Relaxed structures from a DFT study of WOCl4 adsorbed on bare RuAl(110)

They can include metastable forms and reference structures, such as a clean host or a free molecule. Learned potentials proposed many of the starting structures, and made any amorphous part.

A slab (Al32Cl4ORu32W), relaxed in r2SCAN+rVV10 with the first 32 atoms held:
70
Lattice="11.9071 0 0 -5.9535 8.4196 0 0 0 27" pbc="T T F"
Al 1.488 0 5
Al 4.465 0 5
Al 7.442 0 5
Al 10.419 0 5
Ru 0 2.105 5
Ru 2.977 2.105 5
Ru 5.954 2.105 5
Ru 8.93 2.105 5
Al -1.488 4.21 5
Al 1.488 4.21 5
Al 4.465 4.21 5
Al 7.442 4.21 5
Ru -2.977 6.315 5
Ru 0 6.315 5
Ru 2.977 6.315 5
Ru 5.954 6.315 5
Ru 0 0 7.105
Ru 2.977 0 7.105
Ru 5.954 0 7.105
Ru 8.93 0 7.105
Al -1.488 2.105 7.105
Al 1.488 2.105 7.105
Al 4.465 2.105 7.105
Al 7.442 2.105 7.105
Ru -2.977 4.21 7.105
Ru 0 4.21 7.105
Ru 2.977 4.21 7.105
Ru 5.954 4.21 7.105
Al -4.465 6.315 7.105
Al -1.488 6.315 7.105
Al 1.488 6.315 7.105
Al 4.465 6.315 7.105
Al 1.47 0.009 9.215
Al 4.464 0.003 9.172
Al 7.445 0.025 9.194
Al 10.413 0.021 9.212
Ru 0.004 2.108 9.198
Ru 2.976 2.111 9.203
Ru 5.945 2.124 9.189
Ru 8.937 2.117 9.184
Al -1.478 4.215 9.207
Al 1.502 4.21 9.217
Al 4.455 4.211 9.238
Al 7.441 4.212 9.205
Ru -2.965 6.316 9.174
Ru 0.006 6.32 9.198
Ru 2.946 6.316 9.195
Ru 5.973 6.303 9.178
Al 4.473 6.314 11.071
Al 4.448 2.111 11.241
Al 7.436 2.078 11.23
Al -4.432 6.318 11.219
Ru 5.901 0.003 11.256
Ru 8.866 0.058 11.32
Al 1.476 2.021 11.26
Al -1.493 2.113 11.278
Ru 0.04 4.181 11.281
Ru 8.911 4.194 11.276
Al -1.475 6.247 11.291
Al 1.477 6.301 11.306
Ru -2.944 8.378 11.277
Ru 5.886 8.405 11.361
Ru 3.009 4.243 11.525
Ru 6.002 4.161 11.464
O 5.152 6.858 12.865
W 4.352 5.383 13.526
Cl 2.383 7.197 13.452
Cl 2.534 3.82 13.876
Cl 6.232 4.069 13.857
Cl 4.278 5.748 15.823

A slab (Al32Cl4ORu32W), relaxed in r2SCAN+rVV10 with the first 32 atoms held:
70
Lattice="11.9071 0 0 -5.9535 8.4196 0 0 0 27" pbc="T T F"
Al 1.488 0 5
Al 4.465 0 5
Al 7.442 0 5
Al 10.419 0 5
Ru 0 2.105 5
Ru 2.977 2.105 5
Ru 5.954 2.105 5
Ru 8.93 2.105 5
Al -1.488 4.21 5
Al 1.488 4.21 5
Al 4.465 4.21 5
Al 7.442 4.21 5
Ru -2.977 6.315 5
Ru 0 6.315 5
Ru 2.977 6.315 5
Ru 5.954 6.315 5
Ru 0 0 7.105
Ru 2.977 0 7.105
Ru 5.954 0 7.105
Ru 8.93 0 7.105
Al -1.488 2.105 7.105
Al 1.488 2.105 7.105
Al 4.465 2.105 7.105
Al 7.442 2.105 7.105
Ru -2.977 4.21 7.105
Ru 0 4.21 7.105
Ru 2.977 4.21 7.105
Ru 5.954 4.21 7.105
Al -4.465 6.315 7.105
Al -1.488 6.315 7.105
Al 1.488 6.315 7.105
Al 4.465 6.315 7.105
Al 7.438 0.004 9.202
Al 10.424 0.002 9.246
Ru 0.012 2.098 9.215
Ru 2.973 2.099 9.206
Ru 5.955 2.092 9.187
Ru 8.941 2.093 9.22
Al -1.491 4.21 9.177
Al 1.493 4.213 9.188
Al 4.481 4.179 9.186
Al 7.432 4.182 9.207
Ru -2.975 6.301 9.18
Ru -0.001 6.314 9.179
Ru 2.953 6.333 9.182
Ru 5.978 6.319 9.185
Al -4.448 8.418 9.212
Al -1.505 8.407 9.206
Al 4.486 6.224 11.059
Al -1.456 2.119 11.248
Al 1.477 2.253 11.234
Al 7.448 6.249 11.242
Al 4.469 2.055 11.256
Al 7.438 2.097 11.254
Ru -2.95 4.212 11.279
Ru 2.998 4.201 11.267
Ru -0.037 4.283 11.28
Al 1.478 6.32 11.277
Al -1.529 6.365 11.279
Ru -3.042 8.374 11.338
Ru -0.001 8.396 11.267
Ru 5.922 4.148 11.366
Ru 2.993 8.417 11.443
Ru 5.918 8.329 11.641
O 3.271 6.451 12.539
Cl 1.678 0.993 13.171
W 4.641 7.521 13.429
Cl 5.658 5.311 13.668
Cl 8.91 0.738 13.847
Cl 5.602 8.09 15.415

A slab (Al32Cl4ORu32W), relaxed in r2SCAN+rVV10 with the first 32 atoms held:
70
Lattice="11.9071 0 0 -5.9535 8.4196 0 0 0 27" pbc="T T F"
Al 1.488 0 5
Al 4.465 0 5
Al 7.442 0 5
Al 10.419 0 5
Ru 0 2.105 5
Ru 2.977 2.105 5
Ru 5.954 2.105 5
Ru 8.93 2.105 5
Al -1.488 4.21 5
Al 1.488 4.21 5
Al 4.465 4.21 5
Al 7.442 4.21 5
Ru -2.977 6.315 5
Ru 0 6.315 5
Ru 2.977 6.315 5
Ru 5.954 6.315 5
Ru 0 0 7.105
Ru 2.977 0 7.105
Ru 5.954 0 7.105
Ru 8.93 0 7.105
Al -1.488 2.105 7.105
Al 1.488 2.105 7.105
Al 4.465 2.105 7.105
Al 7.442 2.105 7.105
Ru -2.977 4.21 7.105
Ru 0 4.21 7.105
Ru 2.977 4.21 7.105
Ru 5.954 4.21 7.105
Al -4.465 6.315 7.105
Al -1.488 6.315 7.105
Al 1.488 6.315 7.105
Al 4.465 6.315 7.105
Al 4.456 0.004 9.183
Al 7.456 0.009 9.211
Ru 0.018 2.102 9.213
Ru 2.959 2.096 9.203
Ru 5.957 2.105 9.183
Ru 8.94 2.114 9.186
Al -1.47 4.223 9.185
Al 1.474 4.232 9.206
Al 4.462 4.202 9.183
Al 7.448 4.203 9.17
Ru -3 6.33 9.226
Ru -0.007 6.33 9.18
Ru 2.984 6.307 9.187
Ru 5.968 6.311 9.245
Al -4.469 8.414 9.216
Al 4.444 8.418 9.153
Ru 8.934 4.171 11.248
Al 1.504 6.424 11.24
Ru 5.91 0.014 11.253
Ru 9.057 0.031 11.297
Al 7.498 2.018 11.296
Al 1.465 2.079 11.302
Al 4.446 2.135 11.252
Al -1.45 2.199 11.288
Ru 5.991 4.1 11.265
Ru 2.917 4.209 11.302
Ru 0.04 4.294 11.348
Al 4.458 6.152 11.251
Al -1.486 6.292 11.26
Ru -0.034 0.058 11.391
Al 7.444 6.211 11.375
Ru 2.983 0.031 11.472
Cl 1.511 3.597 13.237
Cl 4.406 7.479 13.258
O 7.232 6.304 13.383
W -4.694 8.073 13.386
Cl 3.499 0.156 13.859
Cl 0.525 0.854 15.192

A slab (Al32Cl4ORu32W), relaxed in r2SCAN+rVV10 with the first 32 atoms held:
70
Lattice="11.9071 0 0 -5.9535 8.4196 0 0 0 27" pbc="T T F"
Al 1.488 0 5
Al 4.465 0 5
Al 7.442 0 5
Al 10.419 0 5
Ru 0 2.105 5
Ru 2.977 2.105 5
Ru 5.954 2.105 5
Ru 8.93 2.105 5
Al -1.488 4.21 5
Al 1.488 4.21 5
Al 4.465 4.21 5
Al 7.442 4.21 5
Ru -2.977 6.315 5
Ru 0 6.315 5
Ru 2.977 6.315 5
Ru 5.954 6.315 5
Ru 0 0 7.105
Ru 2.977 0 7.105
Ru 5.954 0 7.105
Ru 8.93 0 7.105
Al -1.488 2.105 7.105
Al 1.488 2.105 7.105
Al 4.465 2.105 7.105
Al 7.442 2.105 7.105
Ru -2.977 4.21 7.105
Ru 0 4.21 7.105
Ru 2.977 4.21 7.105
Ru 5.954 4.21 7.105
Al -4.465 6.315 7.105
Al -1.488 6.315 7.105
Al 1.488 6.315 7.105
Al 4.465 6.315 7.105
Al 10.418 0.002 9.174
Ru -0.001 2.101 9.18
Ru 2.992 2.116 9.21
Ru 5.939 2.115 9.211
Ru 8.93 2.103 9.179
Al -1.489 4.205 9.226
Al 1.494 4.207 9.191
Al 4.468 4.215 9.229
Al 7.435 4.211 9.193
Ru -2.981 6.314 9.177
Ru 0.004 6.311 9.176
Ru 2.989 6.303 9.2
Ru 5.941 6.307 9.201
Al -4.457 8.418 9.187
Al -1.487 8.404 9.22
Al 1.481 8.416 9.185
Al 1.505 2.049 11.245
Al 7.43 2.056 11.246
Al -1.484 6.219 11.248
Al -4.462 6.381 11.238
Al 1.482 6.376 11.234
Ru -0.02 0.034 11.263
Ru 8.945 0.03 11.259
Al -1.495 2.162 11.291
Al 4.467 2.179 11.291
Ru 0.073 4.2 11.272
Ru 8.859 4.21 11.272
Al 4.463 6.346 11.29
Ru -2.943 8.38 11.337
Ru -0.029 8.379 11.342
Ru 2.963 4.229 11.507
Ru 5.963 4.236 11.509
Cl 4.472 0.672 13.203
Cl 2.084 4.186 13.739
W 4.458 4.544 13.66
Cl 6.819 4.154 13.751
O 4.459 6.216 13.958
Cl 4.442 3.261 15.594

A slab (Al32Cl4ORu32W), relaxed in rev-vdW-DF2 with the first 32 atoms held:
70
Lattice="11.9714 0 0 -5.9857 8.465 0 0 0 27.1458" pbc="T T F"
Al 1.496 0 5.027
Al 4.489 0 5.027
Al 7.482 0 5.027
Al 10.475 0 5.027
Ru 0 2.116 5.027
Ru 2.993 2.116 5.027
Ru 5.986 2.116 5.027
Ru 8.978 2.116 5.027
Al -1.496 4.233 5.027
Al 1.496 4.233 5.027
Al 4.489 4.233 5.027
Al 7.482 4.233 5.027
Ru -2.993 6.349 5.027
Ru 0 6.349 5.027
Ru 2.993 6.349 5.027
Ru 5.986 6.349 5.027
Ru 0 0 7.143
Ru 2.993 0 7.143
Ru 5.986 0 7.143
Ru 8.978 0 7.143
Al -1.496 2.116 7.143
Al 1.496 2.116 7.143
Al 4.489 2.116 7.143
Al 7.482 2.116 7.143
Ru -2.993 4.233 7.143
Ru 0 4.233 7.143
Ru 2.993 4.233 7.143
Ru 5.986 4.233 7.143
Al -4.489 6.349 7.143
Al -1.496 6.349 7.143
Al 1.496 6.349 7.143
Al 4.489 6.349 7.143
Al 4.484 0.003 9.211
Al 7.486 0.024 9.237
Ru 5.977 2.135 9.24
Ru 8.985 2.125 9.239
Al -1.485 4.234 9.243
Al 7.477 4.231 9.246
Ru -2.982 6.347 9.223
Ru 2.957 6.349 9.234
Ru 6.01 6.337 9.223
Ru 0.002 6.353 9.244
Al 1.478 0.011 9.261
Al 10.472 0.022 9.256
Ru 0.005 2.118 9.254
Ru 2.994 2.124 9.253
Al 1.515 4.232 9.263
Al 4.48 4.233 9.288
Al 4.492 6.357 11.118
Al 1.492 2.047 11.347
Al 4.471 2.128 11.325
Al 7.472 2.081 11.322
Ru 0.036 4.212 11.322
Ru 8.963 4.217 11.311
Al -4.456 6.353 11.301
Ru -2.957 8.427 11.32
Ru -0.061 8.459 11.292
Ru 8.921 0.055 11.364
Al -1.498 2.128 11.37
Al -1.487 6.284 11.38
Al 1.481 6.344 11.381
Ru 5.922 8.457 11.415
Ru 6.04 4.184 11.506
Ru 3.03 4.288 11.569
O 5.267 6.925 12.909
Cl 2.497 7.267 13.547
W 4.411 5.468 13.595
Cl 2.625 3.855 13.942
Cl 6.275 4.097 13.906
Cl 4.361 5.826 15.9

A slab (Al32Cl4ORu32W), relaxed in vdW-DF2 with the first 32 atoms held:
70
Lattice="12.2309 0 0 -6.1155 8.6486 0 0 0 27.7344" pbc="T T F"
Al 1.528 0 5.136
Al 4.586 0 5.136
Al 7.644 0 5.136
Al 10.702 0 5.136
Ru 0 2.162 5.136
Ru 3.058 2.162 5.136
Ru 6.116 2.162 5.136
Ru 9.173 2.162 5.136
Al -1.529 4.324 5.136
Al 1.529 4.324 5.136
Al 4.586 4.324 5.136
Al 7.644 4.324 5.136
Ru -3.058 6.487 5.136
Ru 0 6.487 5.136
Ru 3.058 6.487 5.136
Ru 6.116 6.487 5.136
Ru 0 0 7.298
Ru 3.058 0 7.298
Ru 6.116 0 7.298
Ru 9.173 0 7.298
Al -1.528 2.162 7.298
Al 1.529 2.162 7.298
Al 4.586 2.162 7.298
Al 7.644 2.162 7.298
Ru -3.058 4.324 7.298
Ru 0 4.324 7.298
Ru 3.058 4.324 7.298
Ru 6.116 4.324 7.298
Al -4.586 6.487 7.298
Al -1.528 6.487 7.298
Al 1.529 6.487 7.298
Al 4.586 6.487 7.298
Al 7.636 0.008 9.417
Al 10.725 0.006 9.429
Ru 0.014 2.154 9.437
Ru 6.104 2.165 9.427
Ru 9.176 2.166 9.431
Al -1.518 4.318 9.424
Al 1.512 4.334 9.384
Al 7.63 4.321 9.44
Ru -3.05 6.475 9.421
Ru 0.007 6.494 9.44
Al -1.544 8.636 9.424
Ru 3.04 2.155 9.459
Al 4.606 4.327 9.458
Ru 3.059 6.5 9.527
Ru 6.099 6.478 9.466
Al -4.574 8.623 9.457
Ru 6.082 0.024 11.542
Ru 9.17 0.137 11.529
Ru -3.034 4.301 11.548
Ru 0.039 4.35 11.548
Al 7.658 6.412 11.546
Ru 0.072 0.025 11.586
Al 4.547 2.145 11.56
Al -1.474 2.209 11.621
Al 1.54 2.239 11.645
Al 7.607 2.181 11.595
Al -1.54 6.459 11.597
Ru -3.038 8.559 11.637
Ru 3.024 4.326 11.688
Ru 6.12 4.292 11.674
Al 1.507 6.564 11.677
Al 4.632 6.617 11.666
O 4.406 6.69 13.536
Cl 1.58 0.776 13.616
W 3.57 5.068 13.877
Cl 5.788 4.057 14.233
Cl 1.5 6.424 14.278
Cl 2.754 3.656 15.576

A slab (Al32Cl4ORu32W), relaxed in rev-vdW-DF2 with the first 32 atoms held:
70
Lattice="11.9714 0 0 -5.9857 8.465 0 0 0 27.1458" pbc="T T F"
Al 1.496 0 5.027
Al 4.489 0 5.027
Al 7.482 0 5.027
Al 10.475 0 5.027
Ru 0 2.116 5.027
Ru 2.993 2.116 5.027
Ru 5.986 2.116 5.027
Ru 8.978 2.116 5.027
Al -1.496 4.233 5.027
Al 1.496 4.233 5.027
Al 4.489 4.233 5.027
Al 7.482 4.233 5.027
Ru -2.993 6.349 5.027
Ru 0 6.349 5.027
Ru 2.993 6.349 5.027
Ru 5.986 6.349 5.027
Ru 0 0 7.143
Ru 2.993 0 7.143
Ru 5.986 0 7.143
Ru 8.978 0 7.143
Al -1.496 2.116 7.143
Al 1.496 2.116 7.143
Al 4.489 2.116 7.143
Al 7.482 2.116 7.143
Ru -2.993 4.233 7.143
Ru 0 4.233 7.143
Ru 2.993 4.233 7.143
Ru 5.986 4.233 7.143
Al -4.489 6.349 7.143
Al -1.496 6.349 7.143
Al 1.496 6.349 7.143
Al 4.489 6.349 7.143
Al 4.473 0.002 9.226
Ru 2.977 2.106 9.248
Ru 5.989 2.111 9.233
Ru 8.988 2.123 9.237
Al -1.475 4.246 9.231
Al 4.485 4.224 9.229
Al 7.487 4.224 9.209
Al 1.482 4.255 9.244
Ru 3.002 6.34 9.238
Ru -0.008 6.365 9.23
Al 4.47 8.463 9.194
Al 7.502 0.007 9.254
Ru 0.017 2.114 9.258
Ru 6 6.348 9.299
Ru -3.015 6.363 9.277
Al -4.49 8.457 9.267
Ru 5.939 0.022 11.289
Ru 9.117 0.037 11.342
Al 4.462 2.154 11.337
Ru 6.029 4.12 11.303
Ru 2.924 4.237 11.341
Ru 8.978 4.199 11.287
Al 4.487 6.176 11.337
Al 1.514 6.469 11.32
Ru -0.038 0.067 11.433
Al 7.543 2.029 11.387
Al 1.476 2.091 11.36
Al -1.454 2.223 11.374
Ru 0.048 4.324 11.387
Al -1.496 6.327 11.352
Ru 3 0.033 11.522
Al 7.48 6.241 11.454
Cl 1.519 3.635 13.301
Cl 4.366 7.516 13.34
W -4.736 8.146 13.442
O 7.245 6.366 13.47
Cl 3.501 0.189 13.924
Cl 0.489 0.913 15.227

A slab (Al32Cl4ORu32W), relaxed in vdW-DF2 with the first 32 atoms held:
70
Lattice="12.2309 0 0 -6.1155 8.6486 0 0 0 27.7344" pbc="T T F"
Al 1.528 0 5.136
Al 4.586 0 5.136
Al 7.644 0 5.136
Al 10.702 0 5.136
Ru 0 2.162 5.136
Ru 3.058 2.162 5.136
Ru 6.116 2.162 5.136
Ru 9.173 2.162 5.136
Al -1.529 4.324 5.136
Al 1.529 4.324 5.136
Al 4.586 4.324 5.136
Al 7.644 4.324 5.136
Ru -3.058 6.487 5.136
Ru 0 6.487 5.136
Ru 3.058 6.487 5.136
Ru 6.116 6.487 5.136
Ru 0 0 7.298
Ru 3.058 0 7.298
Ru 6.116 0 7.298
Ru 9.173 0 7.298
Al -1.528 2.162 7.298
Al 1.529 2.162 7.298
Al 4.586 2.162 7.298
Al 7.644 2.162 7.298
Ru -3.058 4.324 7.298
Ru 0 4.324 7.298
Ru 3.058 4.324 7.298
Ru 6.116 4.324 7.298
Al -4.586 6.487 7.298
Al -1.528 6.487 7.298
Al 1.529 6.487 7.298
Al 4.586 6.487 7.298
Al 4.573 0.005 9.43
Al 7.657 0.015 9.449
Al 10.663 0.006 9.373
Ru 6.116 2.162 9.421
Ru 9.182 2.162 9.433
Al -1.517 4.342 9.425
Al 4.569 4.325 9.439
Al 7.663 4.305 9.42
Ru -0.018 6.501 9.406
Al -4.551 8.646 9.432
Ru 0.011 2.178 9.462
Ru 3.041 2.167 9.463
Al 1.533 4.355 9.473
Ru -3.075 6.501 9.479
Ru 3.066 6.483 9.474
Ru 6.155 6.475 9.475
Ru 6.072 0.029 11.544
Ru 6.118 4.189 11.54
Ru 9.225 4.232 11.545
Al 1.456 6.577 11.529
Ru 9.265 0.02 11.585
Al 1.522 2.107 11.556
Al 7.698 2.093 11.625
Al -1.492 2.154 11.614
Al 4.542 2.172 11.573
Ru 0.006 4.407 11.618
Al 4.659 6.419 11.555
Al -1.526 6.472 11.581
Ru 6.12 8.628 11.614
Ru 3.034 4.344 11.658
Al 7.673 6.264 11.675
Ru -3.069 8.638 11.779
Cl 3.19 6.731 13.544
Cl 1.461 3.438 13.579
O 7.35 6.347 13.649
W -4.971 8.154 13.673
Cl 3.319 0.408 14.337
Cl -0.055 0.487 15.422
